Relaxed structures from a DFT study of Ta on Ga's site in InGaZnO4 (P2/m); Ga and Zn ordered in rows

They can include metastable forms, forms that only their symmetry keeps from distorting, and reference structures, such as a clean host or a free molecule. Many lattices were held, and may come from another functional. Learned potentials proposed many of the starting structures, and made any amorphous part.

A supercell with the defect (47 Ga, 48 In, 192 O, 1 Ta and 48 Zn atoms, charge +2), relaxed in r2SCAN:
336
Lattice="14.9599 8.6371 0.0825 -1.5897 -0.9178 17.1872 -0.0934 -15.2768 -8.6349" pbc="T T T"
O 3.177 -13.379 -8.384
O 1.544 -12.432 -6.437
O 6.532 -9.553 -6.405
O 11.525 -6.667 -6.388
O 3.306 -9.514 -6.316
O 8.302 -6.629 -6.267
O 13.283 -3.748 -6.257
Ga -0.061 -13.358 -6.14
Zn 1.595 -10.497 -6.051
Ga 4.921 -10.481 -6.117
Ga 9.927 -7.607 -6.11
Zn 6.586 -7.619 -6.048
Zn 11.582 -4.734 -5.989
O -0.069 -13.361 -4.196
O 4.921 -10.478 -4.171
O 3.246 -7.64 -4.191
O 9.939 -7.618 -4.164
O 8.263 -4.742 -4.156
O 1.619 -10.484 -4.068
O -0.03 -7.628 -4.07
O 13.241 -1.869 -4.113
O 8.264 -10.447 -4.036
O 6.613 -7.588 -4.048
O 4.974 -4.749 -4.046
O 11.594 -4.725 -4.007
O 9.946 -1.866 -4.009
In 1.596 -12.401 -3.059
In -0.053 -9.545 -3.061
In 3.258 -9.544 -3.057
In 1.604 -6.679 -3.057
In 4.893 -6.69 -3.132
In 8.302 -6.672 -3.134
In 6.612 -3.743 -3.134
In 6.585 -9.525 -3.048
In 11.588 -6.641 -3.005
In 3.282 -3.805 -3.05
In 9.932 -3.778 -3.008
In 13.245 -3.771 -2.992
In 8.283 -0.914 -3.01
In 11.596 -0.915 -2.988
In 13.259 1.948 -2.98
O 3.279 -5.734 -2.052
O -0.075 -11.461 -2.048
O 6.56 -11.43 -2.025
O 4.914 -8.565 -2.048
O 11.541 -8.554 -1.998
O 9.87 -5.714 -2.009
O 1.619 -2.876 -2.026
O 8.225 -2.864 -2.011
O 6.603 0.001 -2
O 13.237 0.031 -1.967
O 11.588 2.886 -1.971
O 3.268 -11.434 -1.918
O 1.624 -8.577 -1.921
O 8.25 -8.533 -1.901
O -0.028 -5.725 -1.92
O 6.637 -5.682 -1.923
O 13.234 -5.675 -1.863
O 4.975 -2.86 -1.904
O 11.585 -2.827 -1.862
O 9.94 0.028 -1.861
Zn -0.045 -11.445 -0.067
Zn 4.917 -8.657 -0.079
Zn 3.201 -5.688 -0.087
Ga 3.258 -11.452 0.024
Ga 1.603 -8.588 0.018
Ga 8.274 -8.64 0.024
Ga -0.054 -5.728 0.02
Ta 6.602 -5.703 -0.001
Zn 10.01 -5.664 -0.048
Zn 1.62 -2.851 -0.047
Ga 4.892 -2.788 0.02
Zn 8.338 -2.772 -0.049
Ga 3.287 0.024 0.048
Zn 6.631 0.042 -0.025
Zn 13.26 0.045 0.011
Zn 11.613 2.902 0.008
O 5.002 -6.627 0.12
Ga 13.252 -5.677 0.08
Ga 11.596 -2.82 0.08
Ga 9.944 0.041 0.081
Ga 8.293 2.886 0.077
Ga 13.273 5.763 0.102
O 3.221 -9.56 0.229
O 1.569 -6.701 0.226
O 8.215 -6.685 0.18
O -0.071 -3.845 0.225
O 6.557 -3.814 0.178
O 4.914 -0.938 0.245
O 1.654 -12.366 0.324
O 0.004 -9.51 0.321
O 6.638 -9.485 0.334
O 3.342 -3.782 0.33
O 13.203 -3.795 0.284
O 1.697 -0.925 0.349
O 11.552 -0.941 0.282
O 9.907 1.918 0.284
O 8.261 4.769 0.279
O 13.246 7.644 0.302
O 11.643 -6.614 0.372
O 9.976 -3.753 0.359
O 8.329 -0.882 0.373
O 6.685 1.963 0.377
O 13.313 1.979 0.403
O 11.672 4.835 0.399
O 8.226 -8.533 2.148
O 6.541 -5.736 2.136
O 4.962 -2.88 2.145
O 3.246 -11.44 2.17
O 1.598 -8.59 2.165
O 5.014 -8.463 2.233
O -0.048 -5.743 2.166
O 3.417 -5.696 2.229
O 13.211 -5.691 2.224
O 11.552 -2.847 2.218
O 3.288 -0.011 2.195
O 9.915 0.012 2.223
O 8.272 2.873 2.228
O 1.667 -14.255 2.266
O 0.02 -11.404 2.265
O 6.654 -11.358 2.29
O 11.637 -8.501 2.316
O 9.965 -5.659 2.278
O 1.729 -2.829 2.289
O 8.319 -2.811 2.279
O 0.065 0.033 2.293
O 6.696 0.061 2.318
O 13.331 0.083 2.346
O 5.048 2.913 2.322
O 11.686 2.939 2.349
O 10.038 5.788 2.344
O 13.259 5.751 2.251
Ga 1.637 -12.371 2.47
Ga -0.012 -9.52 2.466
Ga 6.623 -9.48 2.5
Ga 11.61 -6.619 2.526
Ga 3.34 -3.794 2.497
Ga 9.952 -3.767 2.532
Ga 1.68 -0.935 2.495
Ga 8.309 -0.906 2.525
Ga 6.666 1.95 2.524
Ga 13.299 1.968 2.549
Ga 11.655 4.821 2.548
Zn 3.297 -9.509 2.563
Zn 1.652 -6.657 2.556
Zn 0 -3.807 2.558
Zn 13.271 -3.754 2.618
Zn 4.992 -0.919 2.589
Zn 11.622 -0.904 2.612
Zn 3.339 1.927 2.59
Zn 9.976 1.953 2.616
Zn 8.331 4.805 2.617
Zn 13.318 7.684 2.645
Ga 4.954 -6.652 2.679
Zn 8.316 -6.654 2.684
Zn 6.633 -3.74 2.686
O 1.634 -12.372 4.41
O -0.011 -9.52 4.407
O 6.613 -9.468 4.429
O 3.346 -3.811 4.427
O 1.679 -0.94 4.435
O 4.974 -12.343 4.54
O 3.346 -9.482 4.537
O 1.702 -6.633 4.534
O 4.987 -6.634 4.526
O 11.588 -6.612 4.461
O 0.035 -3.791 4.536
O 9.94 -3.774 4.461
O 8.305 -0.929 4.461
O 6.662 1.942 4.466
O 13.301 1.967 4.49
O 11.653 4.82 4.491
O 9.947 -9.462 4.566
O 8.288 -6.605 4.608
O 6.662 -3.792 4.609
O 13.295 -3.739 4.595
O 5.017 -0.927 4.565
O 11.649 -0.888 4.592
O 3.368 1.942 4.57
O 10.001 1.968 4.595
O 13.346 7.699 4.624
In 1.626 -14.277 5.534
In -0.019 -11.426 5.534
In 3.295 -11.418 5.546
In 1.649 -8.562 5.538
In 0 -5.708 5.539
In 4.966 -8.568 5.622
In 8.288 -8.543 5.604
In 3.302 -5.686 5.622
In 9.963 -5.666 5.617
In 13.273 -5.655 5.606
In 1.668 -2.838 5.554
In 4.984 -2.824 5.604
In 8.313 -2.809 5.618
In 11.628 -2.8 5.605
In 0.026 0.013 5.563
In 3.34 0.026 5.576
In 6.657 0.038 5.588
In 9.979 0.052 5.603
In 13.294 0.063 5.618
In 5.009 2.889 5.59
In 8.327 2.901 5.602
In 11.647 2.913 5.613
In 10.009 5.757 5.613
In 13.317 5.782 5.631
In 6.647 -5.677 5.683
O -0.016 -7.62 6.549
O 1.63 -10.474 6.552
O 6.615 -7.615 6.612
O 13.24 -7.574 6.61
O 4.953 -4.737 6.614
O 11.601 -4.715 6.614
O 3.306 -1.896 6.581
O 9.956 -1.866 6.613
O 1.666 0.96 6.583
O 8.3 0.982 6.608
O 13.288 3.866 6.635
O -0.024 -13.331 6.658
O 4.966 -10.466 6.694
O 3.311 -7.603 6.699
O 9.948 -7.575 6.718
O 1.659 -4.738 6.692
O 8.313 -4.715 6.736
O 0.019 -1.893 6.686
O 6.652 -1.869 6.718
O 13.292 -1.84 6.74
O 5.006 0.983 6.712
O 11.643 1.011 6.74
O 9.991 3.862 6.742
Zn 3.298 -13.316 8.537
Zn 1.646 -10.473 8.536
Zn -0.003 -7.609 8.529
Ga -0.032 -13.333 8.601
Ga 4.961 -10.465 8.638
Ga 3.303 -7.606 8.637
Zn 6.64 -7.59 8.589
Zn 13.266 -7.562 8.594
Ga 1.655 -4.744 8.637
Zn 4.979 -4.73 8.592
Zn 11.629 -4.705 8.6
Ga 0.02 -1.894 8.629
Zn 3.333 -1.873 8.563
Zn 9.982 -1.847 8.597
Zn 1.696 0.978 8.565
Zn 8.327 1.001 8.591
Zn 6.676 3.837 8.588
Zn 13.318 3.883 8.614
Zn 11.686 6.73 8.615
Ga 9.954 -7.575 8.663
Ga 8.31 -4.716 8.681
Ga 6.655 -1.865 8.663
Ga 13.284 -1.844 8.684
Ga 5.002 0.981 8.656
Ga 11.641 1.004 8.683
Ga 10 3.84 8.684
O -0.061 -11.451 8.802
O 4.924 -8.573 8.835
O 3.273 -5.721 8.834
O 1.633 -2.864 8.834
O -0.01 -0.01 8.831
O 3.353 -11.382 8.929
O 1.701 -8.532 8.933
O 0.057 -5.676 8.928
O 9.919 -5.693 8.856
O 8.27 -2.834 8.854
O 6.619 0.017 8.857
O 13.256 0.039 8.883
O 4.971 2.867 8.86
O 11.615 2.889 8.888
O 9.978 5.73 8.881
O 8.345 -8.506 8.958
O 6.693 -5.649 8.957
O 13.327 -5.629 8.982
O 5.042 -2.792 8.958
O 11.679 -2.771 8.982
O 3.397 0.059 8.953
O 10.031 0.086 8.98
O 8.381 2.939 8.984
O 13.376 5.815 9.011
O 3.287 -7.616 10.794
O 1.643 -4.757 10.782
O 8.286 -4.728 10.803
O -0.003 -1.901 10.778
O 6.638 -1.877 10.799
O 13.266 -1.854 10.832
O 4.984 0.978 10.803
O 11.618 1.001 10.832
O 9.968 3.858 10.831
O 0.064 -7.567 10.871
O 5.057 -4.685 10.921
O 3.402 -1.83 10.897
O 10.047 -1.809 10.929
O 8.396 1.048 10.928
Ga 1.671 -8.548 11.048
O 13.383 3.925 10.958
Ga 0.034 -5.685 11.07
Zn 3.342 -5.678 11.145
Ga 6.68 -5.655 11.08
Ga 5.021 -2.787 11.076
Ga 11.663 -2.781 11.129
Ga 3.375 0.055 11.1
Ga 10.013 0.077 11.13
Ga 8.362 2.931 11.131
Zn 1.698 -2.82 11.166
Zn 8.345 -2.788 11.192
Zn 0.055 0.032 11.172
Zn 6.688 0.058 11.192
Zn 13.32 0.081 11.215
Zn 5.04 2.909 11.198
Zn 11.678 2.935 11.221
Zn 10.03 5.785 11.226
Ga 13.353 5.808 11.158
O 0.037 -5.689 13.016
O 5.022 -2.77 13.022
O 3.372 0.054 13.043
O 1.732 -2.808 13.15
O 10.004 0.069 13.074
O 8.357 2.932 13.071
O 13.345 5.807 13.1
O 0.078 0.046 13.15
O 6.714 0.079 13.173
O 11.699 2.951 13.202
In 0.049 -1.87 14.156
In 3.363 -1.84 14.161
In 5.039 1.012 14.182
In 8.357 1.022 14.196
In 6.71 3.869 14.194
In 10.027 3.885 14.21
In 13.34 3.899 14.22
In 11.695 6.753 14.225
O 3.366 1.942 15.19
O 8.347 4.818 15.218
O 1.714 -0.913 15.294
O 6.705 1.966 15.322
O 11.689 4.848 15.345
Zn 8.38 4.832 17.201
